Relaxed point defects in Ag2TeO2F4 (Pbcn)

Each is one defect in a periodic cell, named by the atoms that it adds and removes. Nearby atoms may have rearranged, and its site needn't be the most stable one. Unless it was free, the lattice is the bulk crystal's, which may come from another functional.

Te in place of one Ag atom (Ag31F64O32Te17, charge +3), loosely relaxed in r2SCAN+rVV10:
144
Lattice="-9.4335 0 6.3367 9.4335 0 6.3367 0 17.0541 0" pbc="T T T"
F -1.041 7.929 0.75
F -1.057 5.195 0.754
F -1.234 16.286 0.837
Te 0.67 11.914 1.269
F -1.002 12.824 1.43
Ag 0.019 1.338 1.602
Ag -2.221 3.183 1.605
Te 0.059 6.557 1.55
Ag 2.403 3.145 1.653
Te -2.373 15.045 1.772
Te 2.337 14.858 1.946
F 1.12 5.148 2.346
F 1.197 7.962 2.32
F -3.455 16.453 2.348
F 1.133 16.213 2.515
F -3.552 13.799 2.64
O 0.353 10.733 2.733
F 1.243 13.45 2.908
O 3.677 6.337 2.961
O -0.953 6.568 3.065
O -3.738 10.785 3.178
O -1.233 14.948 3.183
O 1.297 2.033 3.301
O -3.355 2.109 3.274
F 3.381 11.557 3.437
O 3.328 14.967 3.45
F -1.212 3.44 3.918
F -1.432 9.319 3.869
F -1.246 0.65 4.024
F 3.481 0.678 4
F 3.391 3.428 3.994
F 3.696 9.012 4.002
F -1.416 12.076 4.015
Te 4.633 10.573 4.572
Te -4.859 10.726 4.624
Te -0.301 10.661 4.566
Ag 4.708 5.309 4.726
Ag -4.632 5.386 4.685
Ag 0.007 5.353 4.728
Ag 2.384 7.036 4.69
Ag -2.387 7.148 4.701
Te 2.34 2.015 4.797
Te -7.084 2.071 4.806
Te -2.308 2.08 4.765
Te 7.039 2.103 4.786
F 1.023 9.35 4.829
Ag -2.557 14.148 4.853
Ag -4.76 15.984 4.869
F 0.972 11.973 5.046
Ag -7.19 14.389 5.004
Ag 0.032 15.68 4.97
Ag 4.75 15.8 4.989
F 5.477 12.223 5.149
Ag 2.979 13.435 5.126
F -3.785 9.362 5.437
F -3.749 12.077 5.476
F -8.133 0.6 5.58
F 1.262 0.634 5.608
F 6.021 0.665 5.611
F -3.432 0.763 5.622
F 1.249 3.39 5.6
F -3.396 3.469 5.55
F -8.157 3.415 5.701
F 5.972 3.425 5.715
F 5.77 9.513 5.686
O 3.45 10.873 5.967
O -5.909 10.824 6.135
O 8.191 2.073 6.199
O -1.241 2.162 6.239
O -6.007 2.009 6.274
O 3.396 2.061 6.282
O -0.961 10.592 6.255
O -3.499 6.318 6.438
O 1.132 6.383 6.407
O -8.317 6.526 6.403
O 5.765 6.52 6.357
O 1.526 14.742 6.436
O 8.986 10.726 6.478
O 6.202 14.619 6.553
O -3.62 15.031 6.601
O -8.244 14.358 6.887
F -5.67 4.959 7.035
F -5.687 7.702 6.973
F -1.021 7.794 7.017
F -1.363 13.724 6.989
F 3.679 5.105 7.076
F 3.625 7.89 7.092
F -0.992 5.022 7.163
F 3.61 16.26 7.243
F -1.378 16.414 7.181
F -6.192 16.171 7.263
F 3.591 13.57 7.519
Ag -6.903 9.572 7.649
Ag 2.165 9.799 7.606
F -5.969 13.467 7.586
Ag 0.12 12.023 7.663
Ag -2.294 9.656 7.849
Ag 7.054 9.828 7.83
Ag 4.601 11.334 7.766
Ag -4.413 11.55 7.754
Ag 0.038 1.446 7.921
Ag -2.396 3.031 7.938
Te -4.621 6.353 7.874
Te 0.07 6.452 7.889
Te 4.746 6.515 7.865
Ag -4.75 1.287 7.998
Ag 4.733 1.52 7.951
Ag 2.365 3.175 7.965
Te -2.428 15.03 7.982
Te 2.393 14.996 8.028
F 1.203 16.408 8.548
F 5.882 5.157 8.646
F 1.193 7.835 8.638
F -3.569 7.748 8.7
F 5.838 7.879 8.681
F -3.542 5.018 8.756
F 1.161 5.11 8.758
F -3.405 13.582 8.805
F 1.262 13.673 8.88
F -3.479 16.311 8.948
O 0.598 10.479 9.221
O -1.203 14.87 9.337
O 3.708 6.431 9.36
O -0.961 6.517 9.388
O -3.618 10.478 9.53
O 3.275 15.13 9.63
O 1.233 2.148 9.705
O -3.54 2.187 9.705
F 3.477 9.399 10.138
F -1.333 0.793 10.173
F 3.471 0.796 10.223
F 3.517 12.11 10.178
F -1.38 3.542 10.321
F 3.397 3.493 10.366
F -1.312 11.849 10.584
F -1.281 9.211 10.808
Te 0.02 10.55 10.929
Ag 0.001 16.009 10.908
Ag -2.374 6.988 11.013
Ag 2.41 7.104 11.003
Ag 0.079 5.344 11.078
Ag -2.196 14.148 11.108
F 1.138 12.061 11.385
F 1.255 9.271 11.589

Te in place of one Ag atom (Ag31F64O32Te17, charge +2, atomic moments summing to 0.9 μB), loosely relaxed in r2SCAN+rVV10:
144
Lattice="-9.4335 0 6.3367 9.4335 0 6.3367 0 17.0541 0" pbc="T T T"
O -0.299 10.619 0.236
F -1.07 5.173 0.735
F -1.051 7.899 0.755
Te 0.762 11.837 1.391
Ag -2.259 3.091 1.546
Te 0.054 6.522 1.532
Ag -0.013 1.306 1.575
Ag -2.306 9.854 1.564
Te -2.315 15.003 1.588
F -0.941 12.582 1.653
Te 2.311 14.834 1.986
F 1.12 5.11 2.309
F 1.202 7.913 2.321
F -3.57 13.751 2.507
F 1.137 16.224 2.533
O 3.669 6.378 2.874
O 0.556 10.644 2.869
F 1.264 13.425 3.011
O -0.951 6.528 3.05
O -3.614 10.747 3.24
O -1.342 15.071 3.208
O 1.218 2.143 3.276
O -3.427 2.178 3.255
O 3.351 14.981 3.454
F 3.425 11.574 3.571
F -1.253 0.747 3.919
F 3.415 0.735 3.86
F -1.299 3.53 3.889
F -1.305 9.257 3.92
F 3.344 3.486 3.959
F 3.773 9.009 4.134
F -1.284 12.005 4.124
Ag -4.573 5.335 4.618
Te -2.334 2.108 4.715
Te 2.299 2.055 4.743
Ag 0.017 5.351 4.723
Ag 4.673 5.364 4.665
Ag 2.387 7.032 4.653
Ag -2.375 7.145 4.681
Te -0.182 10.585 4.668
Te 4.687 10.593 4.691
Te -4.756 10.682 4.658
Ag -2.581 14.081 4.743
Ag 6.946 14.339 4.746
Ag -4.661 15.951 4.661
Ag -0.055 15.63 4.937
F 1.126 9.263 4.973
Ag -7.346 14.481 5.08
Ag 4.528 16.029 5.098
F 1.079 11.892 5.193
F 5.535 12.253 5.221
Ag 2.968 13.534 5.191
F -8.16 0.614 5.493
F 1.24 0.64 5.52
F -3.695 9.309 5.483
F -3.417 0.749 5.554
F 6.027 0.806 5.591
F -3.443 3.444 5.574
F 1.241 3.406 5.626
F 5.983 3.545 5.624
F -3.683 12.028 5.56
F -8.129 3.42 5.657
F 5.871 9.559 5.782
O 8.226 2.229 6.09
O -5.848 10.738 6.145
O 3.553 10.89 6.112
O -6.009 1.98 6.207
O 3.407 2.029 6.192
O -1.24 2.182 6.173
O 5.734 6.578 6.284
O -0.894 10.495 6.332
O -3.453 6.246 6.4
O 1.152 6.365 6.384
O -8.327 6.514 6.381
O 5.862 14.904 6.441
O 1.392 14.795 6.502
O -3.656 15.033 6.52
F -5.66 7.636 6.836
F -1.416 13.708 6.949
F -5.642 4.913 7.007
F 3.685 5.13 7.028
F -1.018 7.763 7.011
O -8.323 14.307 6.981
F 3.626 7.918 7.118
F 8.179 16.516 7.054
F -0.953 5.009 7.2
F -6.239 16.101 7.233
F -1.418 16.392 7.186
F 3.389 16.365 7.379
F -6.029 13.414 7.627
F 3.437 13.605 7.567
Ag -6.832 9.468 7.671
Te -4.6 6.33 7.811
Te 4.764 6.532 7.821
Ag 2.31 9.934 7.766
Ag -4.487 11.4 7.829
Ag 4.814 11.666 7.836
Ag -0.049 12.019 7.779
Ag -4.731 1.23 7.907
Ag 0.033 1.428 7.859
Ag 4.766 1.395 7.886
Ag -2.419 2.996 7.876
Ag -7.029 3.076 7.928
Ag 2.443 3.146 7.923
Te 0.111 6.457 7.879
Te -2.506 14.998 7.932
Ag -2.2 9.663 7.988
Te 2.232 15.017 8.111
F 5.909 5.152 8.538
F -3.573 7.753 8.62
F 1.232 7.858 8.588
F 5.88 7.865 8.648
F 6.005 16.406 8.609
F -3.528 5.031 8.748
F 1.218 5.129 8.747
F -3.497 13.529 8.706
F 1.02 16.382 8.703
F 1.139 13.656 8.944
F -3.553 16.301 8.888
O 3.76 6.411 9.338
O 0.612 10.49 9.274
O -1.337 14.814 9.338
O -0.897 6.554 9.393
O 1.235 2.19 9.635
O -3.586 10.486 9.623
O -3.576 2.232 9.651
O 3.14 15.111 9.704
F 3.455 0.796 10.146
F -1.354 0.86 10.114
F 3.586 9.363 10.14
F -1.397 3.61 10.169
F 3.615 12.063 10.215
F 3.402 3.492 10.323
F -1.236 11.84 10.765
F -1.21 9.2 10.87
Te -2.398 2.198 11.045
Ag -2.338 6.973 10.987
Ag 2.408 7.035 10.954
Te 0.097 10.533 11.007
Te 2.344 2.062 11.077
Ag 0.083 5.297 11.064
Ag -0.269 16.008 11.101
F 1.248 12.005 11.457
F 1.347 9.218 11.563
